Relaxed point defects in Cu2GaBTe4 (I-4)

Each is one defect in a periodic cell, named by the atoms that it adds and removes. Nearby atoms may have rearranged, and its site needn't be the most stable one. Unless it was free, the lattice is the bulk crystal's, which may come from another functional.

One interstitial H atom (B6Cu12Ga6HTe24, charge +1), loosely relaxed in r2SCAN+rVV10:
49
Lattice="2.9075 -8.7226 -5.6955 2.9075 8.7226 -5.6955 8.7226 -2.9075 5.6955" pbc="T T T"
Cu 5.84 -2.916 -8.543
Cu 5.575 3.173 -8.293
Te 4.206 -4.42 -7.232
Te 7.466 -1.409 -7.244
Te 4.211 1.344 -7.214
Ga 5.91 -5.72 -5.771
Cu 2.942 -2.871 -5.703
Cu 8.754 -2.918 -5.682
Ga 5.881 -0.004 -5.706
Cu 2.943 2.922 -5.702
Te 4.654 -7.601 -4.289
Te 13.021 -4.219 -4.155
Te 4.467 -1.585 -4.173
Te 10.277 -1.603 -4.163
Te 7.228 1.621 -4.169
Te 4.465 4.207 -4.154
Te 7.223 -4.196 -4.136
H 3.879 -6.58 -3.125
B 5.843 -2.873 -2.88
B 11.64 -2.916 -2.879
Cu 2.934 0.018 -2.852
Cu 8.763 0.019 -2.86
B 5.855 2.911 -2.866
B 5.935 -8.808 -2.821
Cu 8.757 -5.823 -2.843
Cu 8.765 5.799 -2.812
Te 10.35 -4.279 -1.551
Te 1.323 -1.511 -1.552
Te 7.138 -1.499 -1.552
Te 4.558 1.528 -1.554
Te 10.37 1.541 -1.555
Te 10.371 -10.094 -1.539
Te 7.151 -7.347 -1.536
Te 4.576 -4.257 -1.534
Te 7.136 4.29 -1.529
Ga 8.75 -8.737 -0.006
Cu 5.856 -5.818 -0.004
Ga 2.912 -2.909 -0.007
Ga 8.743 -2.886 -0.026
Cu 5.845 0.006 0.001
Ga 8.751 2.899 -0.021
Cu 11.621 5.792 -0.004
Te 10.069 -7.039 1.493
Te 7.352 -4.479 1.528
Te 4.363 -1.354 1.53
Te 10.124 -1.293 1.525
Te 7.375 1.303 1.531
B 8.715 -5.775 2.822
B 8.752 -0.003 2.823

One interstitial H atom (B6Cu12Ga6HTe24, charge -1), relaxed in r2SCAN+rVV10:
49
Lattice="2.9075 -8.7226 -5.6955 2.9075 8.7226 -5.6955 8.7226 -2.9075 5.6955" pbc="T T T"
Cu 5.78 -2.865 -8.648
B 9.409 -0.7 -7.871
Te 4.147 -4.338 -7.324
Te 4.199 1.413 -7.261
Te 7.363 -1.445 -7.204
H 10.111 -1.383 -7.189
Ga 5.628 -5.758 -5.721
Ga 5.81 0.035 -5.718
Cu 8.664 2.934 -5.703
Cu 8.635 -2.977 -5.617
Te 4.443 -7.384 -4.203
Te 12.99 -4.119 -4.227
Te 4.406 -1.569 -4.179
Te 10.231 -1.577 -4.195
Te 7.157 1.641 -4.153
Te 4.411 4.228 -4.195
Te 7.099 -4.244 -4.135
Cu 2.926 -5.825 -2.918
Cu 8.694 -5.817 -2.858
B 5.776 -2.887 -2.868
B 11.608 -2.868 -2.89
Cu 2.879 0.042 -2.854
Cu 8.711 0.016 -2.868
B 5.775 2.94 -2.86
Te 10.268 -10.04 -1.629
Te 4.467 -4.255 -1.552
Te 10.295 -4.246 -1.586
Te 7.07 -1.485 -1.563
Te 10.314 1.566 -1.569
Te 7.086 4.337 -1.562
Te 7.086 -7.335 -1.522
Te 1.255 -1.463 -1.531
Te 4.442 1.613 -1.538
Ga 8.694 -2.861 -0.05
Cu 5.774 0.07 -0.052
Cu 11.586 -11.47 -0.046
Ga 8.744 -8.62 0.003
Cu 11.594 -5.761 -0.033
Ga 2.872 -2.865 -0.022
Cu 11.602 0.014 -0.032
Ga 8.708 2.967 -0.04
Te 7.392 -4.554 1.474
Te 4.362 -1.365 1.479
Te 10.057 -1.262 1.509
Te 7.312 1.354 1.473
Te 10.146 -7.084 1.56
Cu 5.877 -2.994 2.735
B 8.755 -5.803 2.822
B 8.675 0.056 2.789

One interstitial H atom (B6Cu12Ga6HTe24, atomic moments summing to 0.8 μB), relaxed in r2SCAN+rVV10:
49
Lattice="2.9075 -8.7226 -5.6955 2.9075 8.7226 -5.6955 8.7226 -2.9075 5.6955" pbc="T T T"
Cu 5.773 -2.875 -8.643
B 9.397 -0.683 -7.869
Te 4.163 -4.35 -7.307
Te 4.195 1.413 -7.258
Te 7.354 -1.437 -7.218
H 10.099 -1.371 -7.192
Ga 5.666 -5.778 -5.712
Ga 5.81 0.037 -5.707
Cu 8.667 2.925 -5.702
Cu 8.63 -2.977 -5.634
Te 4.364 -7.364 -4.222
Te 12.986 -4.131 -4.224
Te 4.414 -1.573 -4.18
Te 10.229 -1.582 -4.201
Te 7.16 1.636 -4.152
Te 4.407 4.223 -4.192
Te 7.105 -4.239 -4.137
Cu 2.902 -5.795 -2.888
Cu 8.698 -5.813 -2.864
B 5.778 -2.888 -2.858
B 11.609 -2.872 -2.881
Cu 2.882 0.029 -2.86
Cu 8.714 0.014 -2.874
B 5.777 2.934 -2.857
Te 10.265 -10.037 -1.639
Te 10.298 -4.252 -1.587
Te 7.086 -1.486 -1.566
Te 10.314 1.56 -1.574
Te 7.082 4.342 -1.572
Te 7.101 -7.325 -1.522
Te 4.474 -4.257 -1.545
Te 1.26 -1.472 -1.536
Te 4.453 1.59 -1.545
Cu 11.567 -11.507 -0.07
Cu 5.804 0.07 -0.053
Ga 8.75 -8.629 0.019
Cu 11.605 -5.76 -0.039
Ga 2.872 -2.875 -0.006
Ga 8.706 -2.862 -0.041
Cu 11.601 0.019 -0.035
Ga 8.71 2.961 -0.041
Te 10.145 -7.067 1.549
Te 7.382 -4.544 1.471
Te 4.334 -1.309 1.469
Te 10.075 -1.266 1.509
Te 7.323 1.352 1.485
Cu 5.854 -2.966 2.726
B 8.744 -5.801 2.831
B 8.701 0.048 2.8
